Relaxed surfaces of Cu3Ag4 (I4/mmm)

Miller indices refer to the conventional cell with roughly a = 2.9 Å, c = 26.2 Å. A slab's termination, or an adsorbate's site, needn't be the most stable one. Unless it was free, the lattice is the bulk crystal's, which may come from another functional.

A (001) slab (4 Ag and 3 Cu atoms), relaxed in RPBE:
7
Lattice="2.93 0 0 0 2.93 0 0 0 25.2886" pbc="T T F"
Ag 0 0 7.247
Ag 1.465 1.465 9.363
Cu 0 0 11.2
Cu 1.465 1.465 12.644
Cu 0 0 14.089
Ag 1.465 1.465 15.925
Ag 0 0 18.042

A (001) slab with H added as an adsorbate (16 Ag, 12 Cu and 1 H atoms), relaxed in RPBE with the first 20 atoms held:
29
Lattice="5.8601 0 0 0 5.8601 0 0 0 25.2886" pbc="T T F"
Ag 0 0 5.997
Ag 2.93 0 5.997
Ag 0 2.93 5.997
Ag 2.93 2.93 5.997
Ag 1.465 1.465 8.113
Ag 4.395 1.465 8.113
Ag 1.465 4.395 8.113
Ag 4.395 4.395 8.113
Cu 0 0 9.95
Cu 2.93 0 9.95
Cu 0 2.93 9.95
Cu 2.93 2.93 9.95
Cu 1.465 1.465 11.394
Cu 4.395 1.465 11.394
Cu 1.465 4.395 11.394
Cu 4.395 4.395 11.394
Cu 0 0 12.839
Cu 2.93 0 12.839
Cu 0 2.93 12.839
Cu 2.93 2.93 12.839
Ag 1.465 1.465 14.593
Ag 4.395 1.465 14.67
Ag 1.465 4.395 14.67
Ag 4.395 4.395 14.781
Ag 0.014 0.014 16.839
Ag 2.916 0.014 16.839
Ag 0.014 2.916 16.839
Ag 2.916 2.916 16.839
H 1.465 1.465 17.358

A (001) slab with H added as an adsorbate (16 Ag, 12 Cu and 1 H atoms), relaxed in RPBE with the first 20 atoms held:
29
Lattice="5.8601 0 0 0 5.8601 0 0 0 25.2886" pbc="T T F"
Ag 0 0 5.997
Ag 2.93 0 5.997
Ag 0 2.93 5.997
Ag 2.93 2.93 5.997
Ag 1.465 1.465 8.113
Ag 4.395 1.465 8.113
Ag 1.465 4.395 8.113
Ag 4.395 4.395 8.113
Cu 0 0 9.95
Cu 2.93 0 9.95
Cu 0 2.93 9.95
Cu 2.93 2.93 9.95
Cu 1.465 1.465 11.394
Cu 4.395 1.465 11.394
Cu 1.465 4.395 11.394
Cu 4.395 4.395 11.394
Cu 0 0 12.839
Cu 2.93 0 12.839
Cu 0 2.93 12.839
Cu 2.93 2.93 12.839
Ag 1.459 1.459 14.679
Ag 4.401 1.459 14.679
Ag 1.459 4.401 14.679
Ag 4.401 4.401 14.679
Ag 2.93 0 16.827
Ag 0 2.93 16.827
Ag 2.93 2.93 16.763
Ag 0 0 16.867
H 0 0 18.538

A (001) slab with OH added as an adsorbate (16 Ag, 12 Cu, 1 H and 1 O atoms), relaxed in RPBE with the first 20 atoms held:
30
Lattice="5.8601 0 0 0 5.8601 0 0 0 25.2886" pbc="T T F"
Ag 0 0 5.997
Ag 2.93 0 5.997
Ag 0 2.93 5.997
Ag 2.93 2.93 5.997
Ag 1.465 1.465 8.113
Ag 4.395 1.465 8.113
Ag 1.465 4.395 8.113
Ag 4.395 4.395 8.113
Cu 0 0 9.95
Cu 2.93 0 9.95
Cu 0 2.93 9.95
Cu 2.93 2.93 9.95
Cu 1.465 1.465 11.394
Cu 4.395 1.465 11.394
Cu 1.465 4.395 11.394
Cu 4.395 4.395 11.394
Cu 0 0 12.839
Cu 2.93 0 12.839
Cu 0 2.93 12.839
Cu 2.93 2.93 12.839
Ag 1.465 1.465 14.63
Ag 4.395 1.465 14.679
Ag 1.465 4.395 14.68
Ag 4.395 4.395 14.742
Ag 2.952 2.953 16.813
Ag 5.838 2.953 16.813
Ag 2.953 5.838 16.813
Ag 5.838 5.838 16.813
O 1.465 1.463 18.123
H 1.465 1.46 19.098

A (001) slab with OH added as an adsorbate (16 Ag, 12 Cu, 1 H and 1 O atoms), relaxed in RPBE with the first 20 atoms held:
30
Lattice="5.8601 0 0 0 5.8601 0 0 0 25.2886" pbc="T T F"
Ag 0 0 5.997
Ag 2.93 0 5.997
Ag 0 2.93 5.997
Ag 2.93 2.93 5.997
Ag 1.465 1.465 8.113
Ag 4.395 1.465 8.113
Ag 1.465 4.395 8.113
Ag 4.395 4.395 8.113
Cu 0 0 9.95
Cu 2.93 0 9.95
Cu 0 2.93 9.95
Cu 2.93 2.93 9.95
Cu 1.465 1.465 11.394
Cu 4.395 1.465 11.394
Cu 1.465 4.395 11.394
Cu 4.395 4.395 11.394
Cu 0 0 12.839
Cu 2.93 0 12.839
Cu 0 2.93 12.839
Cu 2.93 2.93 12.839
Ag 1.44 1.465 14.713
Ag 4.416 1.465 14.682
Ag 1.465 4.395 14.67
Ag 4.403 4.395 14.652
Ag 2.94 0.01 16.746
Ag 2.94 2.92 16.746
Ag 0.034 0.048 16.853
Ag 0.034 2.882 16.853
O 5.258 4.395 18.421
H 0.003 4.395 19.183

A (001) slab with CO2H added as an adsorbate (16 Ag, 1 C, 12 Cu, 1 H and 2 O atoms), relaxed in r2SCAN with the first 20 atoms held:
32
Lattice="5.7367 0 0 0 5.7367 0 0 0 24.9024" pbc="T T F"
Ag 0 0 5.987
Ag 2.868 0 5.987
Ag 0 2.868 5.987
Ag 2.868 2.868 5.987
Ag 1.434 1.434 8.035
Ag 4.303 1.434 8.035
Ag 1.434 4.303 8.035
Ag 4.303 4.303 8.035
Cu 0 0 9.812
Cu 2.868 0 9.812
Cu 0 2.868 9.812
Cu 2.868 2.868 9.812
Cu 1.434 1.434 11.201
Cu 4.303 1.434 11.201
Cu 1.434 4.303 11.201
Cu 4.303 4.303 11.201
Cu 0 0 12.591
Cu 2.868 0 12.591
Cu 0 2.868 12.591
Cu 2.868 2.868 12.591
Ag 1.431 1.418 14.372
Ag 4.305 1.426 14.362
Ag 1.427 4.321 14.383
Ag 4.307 4.309 14.369
Ag 2.852 2.871 16.372
Ag 5.73 2.861 16.413
Ag 2.86 5.733 16.442
Ag 0.056 5.727 16.515
C 4.951 0.185 18.504
O 3.733 0.196 18.657
H 0.897 0.258 19.367
O 5.698 0.28 19.612

A (001) slab with CO2H added as an adsorbate (16 Ag, 1 C, 12 Cu, 1 H and 2 O atoms), relaxed in r2SCAN with the first 20 atoms held:
32
Lattice="5.7367 0 0 0 5.7367 0 0 0 24.9024" pbc="T T F"
Ag 0 0 5.987
Ag 2.868 0 5.987
Ag 0 2.868 5.987
Ag 2.868 2.868 5.987
Ag 1.434 1.434 8.035
Ag 4.303 1.434 8.035
Ag 1.434 4.303 8.035
Ag 4.303 4.303 8.035
Cu 0 0 9.812
Cu 2.868 0 9.812
Cu 0 2.868 9.812
Cu 2.868 2.868 9.812
Cu 1.434 1.434 11.201
Cu 4.303 1.434 11.201
Cu 1.434 4.303 11.201
Cu 4.303 4.303 11.201
Cu 0 0 12.591
Cu 2.868 0 12.591
Cu 0 2.868 12.591
Cu 2.868 2.868 12.591
Ag 1.443 4.303 14.342
Ag 4.298 4.303 14.329
Ag 1.418 1.434 14.416
Ag 4.316 1.434 14.388
Ag 2.859 0.02 16.403
Ag 2.859 2.848 16.403
Ag 0.015 2.878 16.469
Ag 0.015 5.727 16.469
C 5.016 4.303 18.209
O 3.794 4.303 18.385
H 0.97 4.303 19.074
O 0.034 4.303 19.323

A (001) slab with CO2H added as an adsorbate (16 Ag, 1 C, 12 Cu, 1 H and 2 O atoms), relaxed in r2SCAN with the first 20 atoms held:
32
Lattice="5.7367 0 0 0 5.7367 0 0 0 24.9024" pbc="T T F"
Ag 0 0 5.987
Ag 2.868 0 5.987
Ag 0 2.868 5.987
Ag 2.868 2.868 5.987
Ag 1.434 1.434 8.035
Ag 4.303 1.434 8.035
Ag 1.434 4.303 8.035
Ag 4.303 4.303 8.035
Cu 0 0 9.812
Cu 2.868 0 9.812
Cu 0 2.868 9.812
Cu 2.868 2.868 9.812
Cu 1.434 1.434 11.201
Cu 4.303 1.434 11.201
Cu 1.434 4.303 11.201
Cu 4.303 4.303 11.201
Cu 0 0 12.591
Cu 2.868 0 12.591
Cu 0 2.868 12.591
Cu 2.868 2.868 12.591
Ag 1.435 1.427 14.368
Ag 4.302 1.426 14.372
Ag 1.435 4.31 14.368
Ag 4.302 4.31 14.372
Ag 0.013 0 16.443
Ag 0.001 2.868 16.421
Ag 2.866 2.868 16.389
Ag 2.868 0 16.487
C 5.576 0 18.575
O 1.041 0 19.202
O 4.535 0 19.185
H 0.878 0 20.165

A (001) slab with CO2H added as an adsorbate (16 Ag, 1 C, 12 Cu, 1 H and 2 O atoms), relaxed in r2SCAN with the first 20 atoms held:
32
Lattice="5.7367 0 0 0 5.7367 0 0 0 24.9024" pbc="T T F"
Ag 0 0 5.987
Ag 2.868 0 5.987
Ag 0 2.868 5.987
Ag 2.868 2.868 5.987
Ag 1.434 1.434 8.035
Ag 4.303 1.434 8.035
Ag 1.434 4.303 8.035
Ag 4.303 4.303 8.035
Cu 0 0 9.812
Cu 2.868 0 9.812
Cu 0 2.868 9.812
Cu 2.868 2.868 9.812
Cu 1.434 1.434 11.201
Cu 4.303 1.434 11.201
Cu 1.434 4.303 11.201
Cu 4.303 4.303 11.201
Cu 0 0 12.591
Cu 2.868 0 12.591
Cu 0 2.868 12.591
Cu 2.868 2.868 12.591
Ag 1.434 1.434 14.347
Ag 4.303 1.436 14.354
Ag 1.434 4.301 14.384
Ag 4.303 4.292 14.404
Ag 2.87 2.895 16.432
Ag 5.736 2.894 16.434
Ag 2.88 5.716 16.41
Ag 5.725 5.715 16.412
O 2.563 1.592 18.349
O 0.302 1.579 18.355
C 1.435 1.413 18.878
H 1.44 1.056 19.924

A (001) slab with CO2H added as an adsorbate (16 Ag, 1 C, 12 Cu, 1 H and 2 O atoms), relaxed in r2SCAN with the first 20 atoms held:
32
Lattice="5.7367 0 0 0 5.7367 0 0 0 24.9024" pbc="T T F"
Ag 0 0 5.987
Ag 2.868 0 5.987
Ag 0 2.868 5.987
Ag 2.868 2.868 5.987
Ag 1.434 1.434 8.035
Ag 4.303 1.434 8.035
Ag 1.434 4.303 8.035
Ag 4.303 4.303 8.035
Cu 0 0 9.812
Cu 2.868 0 9.812
Cu 0 2.868 9.812
Cu 2.868 2.868 9.812
Cu 1.434 1.434 11.201
Cu 4.303 1.434 11.201
Cu 1.434 4.303 11.201
Cu 4.303 4.303 11.201
Cu 0 0 12.591
Cu 2.868 0 12.591
Cu 0 2.868 12.591
Cu 2.868 2.868 12.591
Ag 1.434 1.416 14.384
Ag 4.302 1.426 14.367
Ag 1.434 4.32 14.384
Ag 4.302 4.311 14.367
Ag 0.001 2.868 16.389
Ag 2.867 2.868 16.389
Ag 0.006 0 16.459
Ag 2.865 0 16.459
O 3.171 0 18.645
O 5.435 0 18.645
C 4.303 0 19.186
H 4.303 0 20.291
